Relaxed structures: I4/mmm XeF2(101) on P4mm BaTiO3(100)

2 cells of XeF2(101) on 2 of BaTiO3(100), with [010] along [001]; the film is strained by −1.8% and −2.3% in the plane and +1.6% along its normal. The learned potential PET-MAD placed the film on the substrate, for up to three pairs of terminations. DFT then relaxed up to 6 Å on each side of the interface, with the rest of the substrate held and the rest of the film rigid, and the same atoms of each slab alone.

The interface (10 Ba, 24 F, 30 O, 10 Ti and 12 Xe atoms), relaxed in r2SCAN+rVV10:
86
Lattice="0 4.0379 0 -7.9523 0 0 0 0 56" pbc="T T F"
O -7.856 1.929 7.607
O -3.88 1.929 7.607
O -5.917 3.887 7.629
O -1.941 3.887 7.629
Ti -6.04 2.096 7.74
Ti -2.064 2.096 7.74
Ba -3.995 0.009 9.54
Ba -0.019 0.009 9.54
O -5.942 1.966 9.62
O -1.966 1.966 9.62
O -7.904 1.962 11.607
O -3.928 1.962 11.607
Ti -6.033 2.101 11.625
Ti -2.057 2.101 11.625
O -5.945 3.935 11.61
O -1.969 3.935 11.61
Ba -3.976 0.013 13.593
Ba 0 0.013 13.593
O -5.964 1.974 13.593
O -1.988 1.974 13.593
O -3.976 1.974 15.581
O 0 1.974 15.581
Ti -5.964 2.087 15.581
Ti -1.988 2.087 15.581
O -5.964 3.953 15.581
O -1.988 3.953 15.581
Ba -3.976 0.013 17.569
Ba 0 0.013 17.569
O -5.964 1.974 17.569
O -1.988 1.974 17.569
O -3.976 1.974 19.557
O 0 1.974 19.557
Ti -5.964 2.087 19.557
Ti -1.988 2.087 19.557
O -5.964 3.953 19.557
O -1.988 3.953 19.557
Ba -7.949 0.009 21.541
Ba -3.973 0.009 21.538
O -5.975 1.974 21.503
O -1.991 1.974 21.505
O -3.994 1.986 23.53
O -0.016 1.987 23.553
Ti -5.947 2.074 23.6
Ti -1.956 2.074 23.602
O -5.984 3.974 23.558
O -1.986 3.976 23.559
Ba -3.974 0.008 25.445
Ba -7.95 0.038 25.521
O -5.96 1.975 25.458
O -2.01 1.976 25.459
F -7.873 2.365 27.866
F -3.915 0.442 28.13
Xe -6.109 2.408 28.992
Xe -2.112 0.437 29.151
F -0.329 0.419 30.109
F -4.39 2.455 30.085
F -5.86 0.435 31.633
F -1.875 2.452 31.63
Xe -4.146 0.428 32.696
Xe -0.162 2.446 32.702
F -2.43 0.417 33.76
F -6.406 2.436 33.76
F -7.938 0.507 35.294
F -3.962 2.526 35.294
Xe -6.197 0.458 36.328
Xe -2.221 2.477 36.328
F -4.458 0.417 37.367
F -0.482 2.436 37.367
F -2.014 0.507 38.9
F -5.991 2.526 38.9
Xe -0.273 0.458 39.935
Xe -4.25 2.477 39.935
F -6.487 0.417 40.974
F -2.511 2.436 40.974
F -4.043 0.507 42.508
F -0.067 2.526 42.508
Xe -2.337 0.496 43.594
Xe -6.313 2.515 43.594
F -0.63 0.491 44.69
F -4.606 2.51 44.69
F -6.195 0.492 46.204
F -2.219 2.511 46.204
Xe -4.473 0.487 47.281
Xe -0.497 2.506 47.281
F -2.777 0.491 48.382
F -6.753 2.509 48.382

The strained slab of I4/mmm XeF2(101) alone (24 F and 12 Xe atoms), relaxed in r2SCAN+rVV10:
36
Lattice="0 4.0379 0 -7.9523 0 0 0 0 33.6" pbc="T T F"
F -3.81 0.44 6.62
F -7.788 2.459 6.62
Xe -2.102 0.442 7.666
Xe -6.079 2.46 7.666
F -0.382 0.443 8.717
F -4.359 2.462 8.717
F -5.885 0.45 10.271
F -1.908 2.467 10.27
Xe -4.182 0.443 11.342
Xe -0.205 2.463 11.342
F -2.479 0.435 12.416
F -6.456 2.454 12.416
F -0.036 0.525 13.95
F -4.012 2.544 13.95
Xe -6.247 0.476 14.984
Xe -2.271 2.495 14.984
F -4.508 0.435 16.023
F -0.532 2.454 16.023
F -2.064 0.525 17.557
F -6.04 2.544 17.557
Xe -0.323 0.476 18.591
Xe -4.299 2.495 18.591
F -6.537 0.435 19.63
F -2.56 2.454 19.63
F -4.093 0.525 21.164
F -0.117 2.544 21.164
Xe -2.387 0.514 22.251
Xe -6.363 2.533 22.251
F -0.679 0.509 23.346
F -4.655 2.528 23.346
F -6.245 0.51 24.86
F -2.269 2.529 24.86
Xe -4.523 0.504 25.938
Xe -0.547 2.523 25.938
F -2.826 0.508 27.038
F -6.803 2.527 27.038

The interface (10 Ba, 24 F, 30 O, 10 Ti and 12 Xe atoms), relaxed in r2SCAN+rVV10:
86
Lattice="0 4.0379 0 -7.9523 0 0 0 0 53.76" pbc="T T F"
O -5.971 1.968 6.642
O -1.995 1.968 6.642
Ba -7.943 0.02 6.687
Ba -3.966 0.02 6.687
Ti -5.949 2.074 8.535
Ti -1.972 2.074 8.535
O -5.966 3.969 8.545
O -1.99 3.969 8.545
O -3.985 1.98 8.553
O -0.009 1.98 8.553
Ba -7.949 0.014 10.592
Ba -3.973 0.014 10.592
O -5.966 1.972 10.582
O -1.99 1.972 10.582
O -3.976 1.974 12.553
O 0 1.974 12.553
Ti -5.964 2.087 12.553
Ti -1.988 2.087 12.553
O -5.964 3.953 12.553
O -1.988 3.953 12.553
Ba -3.976 0.013 14.541
Ba 0 0.013 14.541
O -5.964 1.974 14.541
O -1.988 1.974 14.541
O -3.976 1.974 16.529
O 0 1.974 16.529
Ti -5.964 2.087 16.529
Ti -1.988 2.087 16.529
O -5.964 3.953 16.529
O -1.988 3.953 16.529
Ba -3.976 0.013 18.517
Ba 0 0.013 18.517
O -5.964 1.974 18.517
O -1.988 1.974 18.517
O -7.911 1.975 20.505
O -3.935 1.974 20.505
Ti -6.024 2.106 20.492
Ti -2.047 2.102 20.492
O -5.95 3.948 20.5
O -1.973 3.942 20.501
O -5.942 1.987 22.492
O -1.966 1.958 22.495
Ba -3.995 0.023 22.561
Ba -0.016 0.022 22.561
Ti -6.036 2.139 24.391
Ti -2.063 2.101 24.391
O -5.931 3.939 24.444
O -7.87 1.949 24.51
O -3.906 1.955 24.504
O -1.947 3.882 24.456
F -1.941 1.615 26.491
F -5.909 2.205 26.557
Xe -0.302 0.922 27.521
Xe -4.264 2.801 27.63
F -6.684 0.4 28.647
F -2.671 3.242 28.756
F -4.248 0.923 30.325
F -0.272 2.819 30.327
Xe -2.534 0.904 31.382
Xe -6.511 2.875 31.379
F -0.822 0.897 32.44
F -4.798 2.916 32.44
F -6.331 0.807 33.973
F -2.355 2.826 33.973
Xe -4.59 0.856 35.008
Xe -0.614 2.875 35.008
F -2.851 0.897 36.047
F -6.827 2.916 36.047
F -0.407 0.807 37.58
F -4.383 2.826 37.58
Xe -6.618 0.856 38.615
Xe -2.642 2.875 38.615
F -4.879 0.897 39.654
F -0.903 2.916 39.654
F -2.436 0.807 41.187
F -6.412 2.826 41.187
Xe -0.729 0.818 42.275
Xe -4.705 2.837 42.275
F -6.974 0.823 43.37
F -2.998 2.842 43.37
F -4.587 0.822 44.884
F -0.611 2.841 44.884
Xe -2.866 0.828 45.961
Xe -6.842 2.847 45.961
F -1.169 0.824 47.062
F -5.145 2.843 47.062
